Relaxed structures from a DFT study of AlHMe2 adsorbed on Si(100)-(2×1), with one OH and one H on each dimer, and every OH on the same side of the row

They can include metastable forms and reference structures, such as a clean host or a free molecule. Learned potentials proposed many of the starting structures, and made any amorphous part.

A slab (AlC2H31O4Si56), relaxed in r2SCAN+rVV10 with the first 32 atoms held:
94
Lattice="10.8715 0 0 0 10.8715 0 0 0 32" pbc="T T F"
H 0.806 0.806 5.006
H 6.239 0.804 5
H 1.912 1.912 5.006
H 7.35 1.914 5
H 3.524 3.524 5.006
H 8.957 3.522 5
H 4.63 4.63 5.006
H 10.068 4.632 5
H 0.804 6.239 5
H 6.242 6.242 5.006
H 7.348 7.348 5.006
H 1.914 7.35 5
H 3.522 8.957 5
H 8.959 8.959 5.006
H 4.632 10.068 5
H 10.066 10.066 5.006
Si 0 0 5.928
Si 5.436 0 5.928
Si 2.718 2.718 5.928
Si 8.154 2.718 5.928
Si 0 5.436 5.928
Si 5.436 5.436 5.928
Si 2.718 8.154 5.928
Si 8.154 8.154 5.928
Si 4.077 1.359 7.287
Si 9.513 1.359 7.287
Si 1.359 4.077 7.287
Si 6.795 4.077 7.287
Si 4.077 6.795 7.287
Si 9.513 6.795 7.287
Si 1.359 9.513 7.287
Si 6.795 9.513 7.287
Si 8.129 0.021 8.643
Si 5.447 2.693 8.645
Si 10.851 2.743 8.643
Si 8.177 5.426 8.645
Si 2.695 5.456 8.645
Si 0.019 8.121 8.642
Si 5.415 8.179 8.646
Si 2.751 10.853 8.641
Si 1.378 1.372 9.914
Si 4.062 4.068 9.932
Si 6.8 6.809 9.931
Si 9.499 9.495 9.914
Si 6.783 1.351 10.075
Si 9.519 4.09 10.075
Si 1.356 6.787 10.083
Si 4.086 9.52 10.084
Si 5.457 5.413 11.22
Si 0.044 10.829 11.181
Si 2.705 2.722 11.285
Si 8.143 8.169 11.284
Si 8.144 2.726 11.439
Si 5.44 -0.001 11.506
Si 0.004 5.433 11.5
Si 2.727 8.148 11.461
Si 9.607 1.272 12.587
Si 6.735 4.139 12.724
Si 4.157 6.704 12.672
Si 9.442 6.863 12.743
Si 1.304 9.57 12.716
Si 4.011 1.433 12.754
Si 1.41 4.01 12.803
Si 6.84 9.443 12.811
Si 2.216 0.488 13.946
Si 0.455 2.142 13.918
Si 7.656 5.926 13.948
Si 10.388 8.653 13.943
Si 8.725 10.394 13.868
Si 4.94 3.236 13.95
Si 3.238 4.961 13.964
Si 5.902 7.589 13.974
H 5.323 2.893 15.35
H 8.019 5.539 15.344
H 2.54 0.118 15.355
O 8.482 0.207 15.436
O 10.579 2.296 15.421
H 10.744 8.339 15.358
O 2.823 5.453 15.491
O 5.29 7.818 15.494
H 9.107 0.934 15.633
H 5.311 0.103 15.695
H 3.399 6.127 15.871
H 0.222 2.66 16.149
H 5.968 8.196 16.091
H 7.56 8.751 16.388
C 5.667 0.134 16.733
Al 7.496 10.308 16.905
H 5.574 1.171 17.071
H 4.949 10.418 17.315
H 9.646 10.368 18.339
C 8.633 10.772 18.432
H 8.726 0.985 18.554
H 8.23 10.393 19.375

A slab (AlC2H31O4Si56), relaxed in r2SCAN+rVV10 with the first 32 atoms held:
94
Lattice="10.8715 0 0 0 10.8715 0 0 0 32" pbc="T T F"
H 0.806 0.806 5.006
H 6.239 0.804 5
H 1.912 1.912 5.006
H 7.35 1.914 5
H 3.524 3.524 5.006
H 8.957 3.522 5
H 4.63 4.63 5.006
H 10.068 4.632 5
H 0.804 6.239 5
H 6.242 6.242 5.006
H 7.348 7.348 5.006
H 1.914 7.35 5
H 3.522 8.957 5
H 8.959 8.959 5.006
H 4.632 10.068 5
H 10.066 10.066 5.006
Si 0 0 5.928
Si 5.436 0 5.928
Si 2.718 2.718 5.928
Si 8.154 2.718 5.928
Si 0 5.436 5.928
Si 5.436 5.436 5.928
Si 2.718 8.154 5.928
Si 8.154 8.154 5.928
Si 4.077 1.359 7.287
Si 9.513 1.359 7.287
Si 1.359 4.077 7.287
Si 6.795 4.077 7.287
Si 4.077 6.795 7.287
Si 9.513 6.795 7.287
Si 1.359 9.513 7.287
Si 6.795 9.513 7.287
Si 8.13 0.02 8.645
Si 5.454 2.686 8.642
Si 10.85 2.744 8.646
Si 8.186 5.418 8.641
Si 2.692 5.457 8.642
Si 0.011 8.129 8.646
Si 5.415 8.179 8.643
Si 2.741 10.862 8.645
Si 1.364 1.374 9.93
Si 4.063 4.059 9.915
Si 6.813 6.808 9.913
Si 9.498 9.504 9.932
Si 6.792 1.352 10.082
Si 9.521 4.085 10.085
Si 1.346 6.786 10.076
Si 4.082 9.526 10.074
Si 5.478 5.394 11.181
Si 0.021 10.85 11.219
Si 2.707 2.734 11.284
Si 8.14 8.158 11.285
Si 2.708 8.162 11.439
Si 8.162 2.713 11.461
Si 0.003 5.436 11.508
Si 5.439 10.868 11.499
Si 4.169 6.708 12.588
Si 9.592 1.269 12.671
Si 4.007 1.427 12.741
Si 6.74 4.136 12.716
Si 1.299 9.575 12.722
Si 1.402 4.006 12.812
Si 9.446 6.87 12.755
Si 6.844 9.446 12.802
Si 2.222 0.488 13.947
Si 4.952 3.217 13.942
Si 3.288 4.957 13.867
Si 7.65 5.925 13.946
Si 5.888 7.579 13.918
Si 10.374 8.675 13.949
Si 0.467 2.15 13.975
Si 8.672 10.398 13.962
H 2.584 0.102 15.342
H 5.307 2.902 15.357
O 3.04 5.637 15.437
H 7.971 5.556 15.356
O 5.143 7.735 15.421
H 10.756 8.338 15.35
O 8.257 0.019 15.489
O 10.732 2.371 15.498
H 10.75 5.532 15.581
H 3.664 6.363 15.64
H 8.835 0.691 15.87
H 0.538 2.749 16.096
H 5.654 8.11 16.145
H 2.108 3.324 16.433
C 0.183 5.57 16.635
Al 2.012 4.897 16.893
H 0.066 6.607 16.964
H 10.316 4.977 17.185
H 4.106 5.041 18.407
C 3.085 5.432 18.443
H 3.157 6.522 18.528
H 2.649 5.082 19.383

A slab (AlC2H31O4Si56), relaxed in r2SCAN+rVV10 with the first 32 atoms held:
94
Lattice="10.8715 0 0 0 10.8715 0 0 0 32" pbc="T T F"
H 0.806 0.806 5.006
H 6.239 0.804 5
H 1.912 1.912 5.006
H 7.35 1.914 5
H 3.524 3.524 5.006
H 8.957 3.522 5
H 4.63 4.63 5.006
H 10.068 4.632 5
H 0.804 6.239 5
H 6.242 6.242 5.006
H 7.348 7.348 5.006
H 1.914 7.35 5
H 3.522 8.957 5
H 8.959 8.959 5.006
H 4.632 10.068 5
H 10.066 10.066 5.006
Si 0 0 5.928
Si 5.436 0 5.928
Si 2.718 2.718 5.928
Si 8.154 2.718 5.928
Si 0 5.436 5.928
Si 5.436 5.436 5.928
Si 2.718 8.154 5.928
Si 8.154 8.154 5.928
Si 4.077 1.359 7.287
Si 9.513 1.359 7.287
Si 1.359 4.077 7.287
Si 6.795 4.077 7.287
Si 4.077 6.795 7.287
Si 9.513 6.795 7.287
Si 1.359 9.513 7.287
Si 6.795 9.513 7.287
Si 8.129 0.022 8.644
Si 5.447 2.693 8.644
Si 10.85 2.744 8.643
Si 8.177 5.426 8.645
Si 2.693 5.456 8.647
Si 0.019 8.121 8.641
Si 5.416 8.178 8.646
Si 2.752 10.852 8.64
Si 1.379 1.372 9.909
Si 4.063 4.068 9.93
Si 6.8 6.806 9.932
Si 9.499 9.493 9.914
Si 6.783 1.354 10.077
Si 9.518 4.092 10.076
Si 1.352 6.788 10.084
Si 4.086 9.518 10.084
Si 5.458 5.408 11.22
Si 0.046 10.828 11.175
Si 2.705 2.722 11.281
Si 8.143 8.166 11.284
Si 8.143 2.732 11.444
Si 5.439 0.001 11.504
Si 10.87 5.436 11.506
Si 2.729 8.144 11.46
Si 9.613 1.276 12.579
Si 6.732 4.142 12.736
Si 4.162 6.701 12.667
Si 1.307 9.572 12.71
Si 4.009 1.433 12.75
Si 1.413 4.012 12.799
Si 9.431 6.864 12.755
Si 6.843 9.447 12.804
Si 2.215 0.489 13.944
Si 0.455 2.149 13.916
Si 10.393 8.658 13.94
Si 8.729 10.402 13.858
Si 4.938 3.227 13.958
Si 3.239 4.961 13.965
Si 7.636 5.937 13.97
Si 5.883 7.62 13.982
H 2.547 0.116 15.351
O 8.455 0.221 15.418
O 10.567 2.319 15.409
H 5.316 2.859 15.355
H 8.009 5.535 15.358
H 10.762 8.347 15.351
O 2.809 5.451 15.488
O 5.25 7.934 15.471
H 9.046 0.975 15.615
H 3.363 6.141 15.872
H 5.506 8.808 15.852
H 0.177 2.748 16.123
H 5.938 10.287 16.088
H 8.208 8.024 16.361
Al 7.373 10.43 16.873
C 8.134 8.659 17.252
H 7.178 1.995 17.712
H 9.139 8.713 17.683
H 7.513 8.101 17.961
C 7.509 1.045 18.142
H 8.536 1.189 18.495
H 6.9 0.879 19.036

A slab (AlC2H31O4Si56), relaxed in r2SCAN+rVV10 with the first 32 atoms held:
94
Lattice="10.8715 0 0 0 10.8715 0 0 0 32" pbc="T T F"
H 0.806 0.806 5.006
H 6.239 0.804 5
H 1.912 1.912 5.006
H 7.35 1.914 5
H 3.524 3.524 5.006
H 8.957 3.522 5
H 4.63 4.63 5.006
H 10.068 4.632 5
H 0.804 6.239 5
H 6.242 6.242 5.006
H 7.348 7.348 5.006
H 1.914 7.35 5
H 3.522 8.957 5
H 8.959 8.959 5.006
H 4.632 10.068 5
H 10.066 10.066 5.006
Si 0 0 5.928
Si 5.436 0 5.928
Si 2.718 2.718 5.928
Si 8.154 2.718 5.928
Si 0 5.436 5.928
Si 5.436 5.436 5.928
Si 2.718 8.154 5.928
Si 8.154 8.154 5.928
Si 4.077 1.359 7.287
Si 9.513 1.359 7.287
Si 1.359 4.077 7.287
Si 6.795 4.077 7.287
Si 4.077 6.795 7.287
Si 9.513 6.795 7.287
Si 1.359 9.513 7.287
Si 6.795 9.513 7.287
Si 8.129 0.022 8.644
Si 5.447 2.694 8.644
Si 10.85 2.745 8.643
Si 8.177 5.426 8.645
Si 2.693 5.456 8.647
Si 0.019 8.121 8.641
Si 5.416 8.178 8.646
Si 2.752 10.852 8.64
Si 1.379 1.373 9.909
Si 4.063 4.068 9.93
Si 6.8 6.806 9.932
Si 9.499 9.493 9.914
Si 6.783 1.355 10.077
Si 9.518 4.093 10.077
Si 1.353 6.788 10.085
Si 4.087 9.518 10.084
Si 5.458 5.408 11.221
Si 0.047 10.829 11.175
Si 2.705 2.722 11.281
Si 8.144 8.167 11.284
Si 8.143 2.732 11.444
Si 5.439 0.001 11.504
Si 10.87 5.436 11.507
Si 2.729 8.145 11.46
Si 9.614 1.276 12.579
Si 6.733 4.143 12.737
Si 4.163 6.702 12.669
Si 1.308 9.572 12.711
Si 4.01 1.434 12.751
Si 1.413 4.012 12.799
Si 9.432 6.864 12.755
Si 6.844 9.448 12.804
Si 2.216 0.49 13.944
Si 0.455 2.149 13.916
Si 10.394 8.658 13.94
Si 8.73 10.403 13.859
Si 4.938 3.227 13.958
Si 3.24 4.961 13.965
Si 7.637 5.937 13.971
Si 5.885 7.621 13.983
H 2.547 0.117 15.352
O 8.457 0.221 15.419
O 10.567 2.318 15.409
H 5.317 2.859 15.355
H 8.009 5.537 15.359
H 10.762 8.347 15.351
O 2.809 5.45 15.489
O 5.255 7.936 15.472
H 9.049 0.975 15.614
H 3.365 6.138 15.875
H 5.511 8.811 15.851
H 0.176 2.747 16.125
H 5.941 10.292 16.086
H 8.201 8.028 16.393
Al 7.372 10.442 16.877
C 8.131 8.674 17.276
H 7.17 2.015 17.695
H 9.138 8.732 17.703
H 7.511 8.126 17.994
C 7.505 1.069 18.132
H 8.533 1.219 18.48
H 6.899 0.91 19.029

A slab (AlC2H31O4Si56), relaxed in r2SCAN+rVV10 with the first 32 atoms held:
94
Lattice="10.8715 0 0 0 10.8715 0 0 0 32" pbc="T T F"
H 0.806 0.806 5.006
H 6.239 0.804 5
H 1.912 1.912 5.006
H 7.35 1.914 5
H 3.524 3.524 5.006
H 8.957 3.522 5
H 4.63 4.63 5.006
H 10.068 4.632 5
H 0.804 6.239 5
H 6.242 6.242 5.006
H 7.348 7.348 5.006
H 1.914 7.35 5
H 3.522 8.957 5
H 8.959 8.959 5.006
H 4.632 10.068 5
H 10.066 10.066 5.006
Si 0 0 5.928
Si 5.436 0 5.928
Si 2.718 2.718 5.928
Si 8.154 2.718 5.928
Si 0 5.436 5.928
Si 5.436 5.436 5.928
Si 2.718 8.154 5.928
Si 8.154 8.154 5.928
Si 4.077 1.359 7.287
Si 9.513 1.359 7.287
Si 1.359 4.077 7.287
Si 6.795 4.077 7.287
Si 4.077 6.795 7.287
Si 9.513 6.795 7.287
Si 1.359 9.513 7.287
Si 6.795 9.513 7.287
Si 8.131 0.023 8.643
Si 5.453 2.699 8.645
Si 10.847 2.742 8.645
Si 8.178 5.415 8.643
Si 2.695 5.458 8.643
Si 0.023 8.129 8.643
Si 5.414 8.177 8.644
Si 2.741 10.85 8.643
Si 1.359 1.36 9.919
Si 4.07 4.078 9.929
Si 6.799 6.797 9.919
Si 9.512 9.51 9.917
Si 6.794 1.363 10.076
Si 9.512 4.08 10.083
Si 1.358 6.789 10.081
Si 4.079 9.515 10.081
Si 2.707 2.717 11.249
Si 5.45 5.43 11.236
Si 8.163 8.148 11.243
Si 0.011 10.858 11.23
Si 5.442 0.004 11.477
Si 8.152 2.719 11.477
Si 0.006 5.427 11.488
Si 2.725 8.144 11.472
Si 9.589 1.282 12.701
Si 4.008 1.432 12.722
Si 6.725 4.149 12.737
Si 4.161 6.717 12.713
Si 9.447 6.86 12.731
Si 6.869 9.442 12.724
Si 1.294 9.567 12.719
Si 1.42 3.993 12.755
Si 2.22 0.491 13.919
Si 4.913 3.234 13.942
Si 7.65 5.945 13.947
Si 5.933 7.655 13.949
Si 10.368 8.66 13.937
Si 8.658 10.378 13.94
Si 0.483 2.176 13.976
Si 3.212 4.954 13.952
H 2.6 0.112 15.32
H 5.279 2.849 15.341
H 8.016 5.578 15.349
H 10.739 8.297 15.34
O 10.837 2.432 15.523
O 5.421 8.065 15.479
O 8.165 10.8 15.473
C 2.706 5.535 15.691
H 2.307 6.551 15.667
H 8.724 0.578 15.915
H 5.988 8.679 15.956
H 1.903 4.89 16.061
H 0.696 2.471 16.183
H 3.578 5.552 16.354
H 2.79 1.888 16.727
O 2.185 2.54 17.087
H 5.266 3.764 17.651
Al 2.726 3.889 18.022
C 4.605 4.086 18.46
H 1.533 4.678 18.684
H 4.857 5.123 18.701
H 4.864 3.489 19.34
